Relaxed surfaces of CaSr3B8O16 (Pba2)

Miller indices refer to the conventional cell with roughly a = 11.9 Å, b = 6.5 Å, c = 8.6 Å. A slab's termination, or an adsorbate's site, needn't be the most stable one. Unless it was free, the lattice is the bulk crystal's, which may come from another functional.

A (010) slab (32 B, 4 Ca, 64 O and 12 Sr atoms), relaxed in r2SCAN:
112
Lattice="8.628 0 0 0 11.9656 0 0 0 27.3584" pbc="T T F"
B 3.609 2.268 8.035
O 5.011 2.452 7.997
B 5.79 3.611 8.014
O 1.067 4.915 8.027
O 5.389 4.868 8.038
O 3.163 1.025 8.092
O 7.626 0.969 8.093
B 7.979 2.242 8.08
O 0.734 2.494 8.148
O 2.876 3.449 8.071
O 7.181 3.383 8.075
B 1.483 3.662 8.058
Sr 5.462 0.055 8.835
Sr 3.297 5.897 8.826
Sr 7.604 5.897 8.824
Ca 1.181 0.145 8.912
O 7.09 8.533 9.063
O 4.917 9.468 9.142
O 2.774 8.482 9.182
O 0.634 9.456 9.153
B 5.725 8.355 9.376
B 3.538 9.619 9.427
B 7.887 9.627 9.411
B 1.4 8.339 9.475
O 5.331 7.168 9.803
O 3.104 10.796 9.845
O 7.472 10.781 9.894
O 0.978 7.177 9.955
O 1.049 1.087 11.001
O 5.359 1.112 11.054
O 3.142 4.917 11.077
O 7.553 4.931 11.064
B 1.461 2.33 11.253
B 5.768 2.357 11.265
B 3.591 3.681 11.269
B 7.945 3.684 11.289
O 2.842 2.522 11.41
O 7.147 2.557 11.44
O 0.694 3.467 11.419
O 4.983 3.501 11.364
Ca 1.145 6.043 12.041
Sr 5.448 6.024 12.032
Sr 7.616 11.947 12.077
Sr 3.285 11.952 12.073
O 0.704 8.531 12.812
O 4.988 8.492 12.825
O 7.155 9.434 12.793
O 2.848 9.481 12.838
B 3.592 8.313 12.897
B 7.952 8.302 12.885
B 5.773 9.637 12.913
O 7.565 7.041 13.007
O 3.145 7.068 13
B 1.463 9.677 12.978
O 5.362 10.888 13.071
O 1.048 10.92 13.204
O 1.048 4.937 14.154
O 5.362 4.905 14.288
O 3.145 1.085 14.358
O 7.565 1.058 14.352
B 1.463 3.694 14.38
B 5.773 3.654 14.445
B 3.592 2.33 14.461
B 7.952 2.319 14.473
O 0.704 2.548 14.547
O 4.988 2.509 14.534
O 2.848 3.498 14.521
O 7.155 3.451 14.565
Sr 5.448 0.042 15.327
Ca 1.145 0.06 15.317
Sr 3.285 5.969 15.285
Sr 7.616 5.965 15.281
O 2.842 8.505 15.948
O 7.147 8.54 15.919
O 0.694 9.449 15.939
O 4.983 9.484 15.995
B 1.461 8.313 16.105
B 5.768 8.34 16.093
B 3.591 9.664 16.089
B 7.945 9.667 16.069
O 5.359 7.095 16.305
O 3.142 10.899 16.281
O 7.553 10.914 16.294
O 1.049 7.07 16.358
O 0.978 1.194 17.404
O 3.104 4.813 17.513
O 7.472 4.798 17.464
O 5.331 1.185 17.555
B 1.4 2.356 17.883
B 3.538 3.636 17.932
B 7.887 3.644 17.948
B 5.725 2.372 17.982
O 2.774 2.499 18.177
O 0.634 3.474 18.205
O 4.917 3.485 18.216
O 7.09 2.551 18.295
Ca 1.181 6.128 18.446
Sr 5.462 6.038 18.523
Sr 3.297 11.88 18.533
Sr 7.604 11.88 18.534
O 0.734 8.477 19.211
O 3.163 7.008 19.266
O 7.626 6.952 19.266
B 7.979 8.225 19.279
B 3.609 8.251 19.323
O 2.876 9.432 19.288
O 7.181 9.365 19.284
B 1.483 9.645 19.3
B 5.79 9.594 19.344
O 1.067 10.898 19.331
O 5.389 10.851 19.321
O 5.011 8.435 19.362
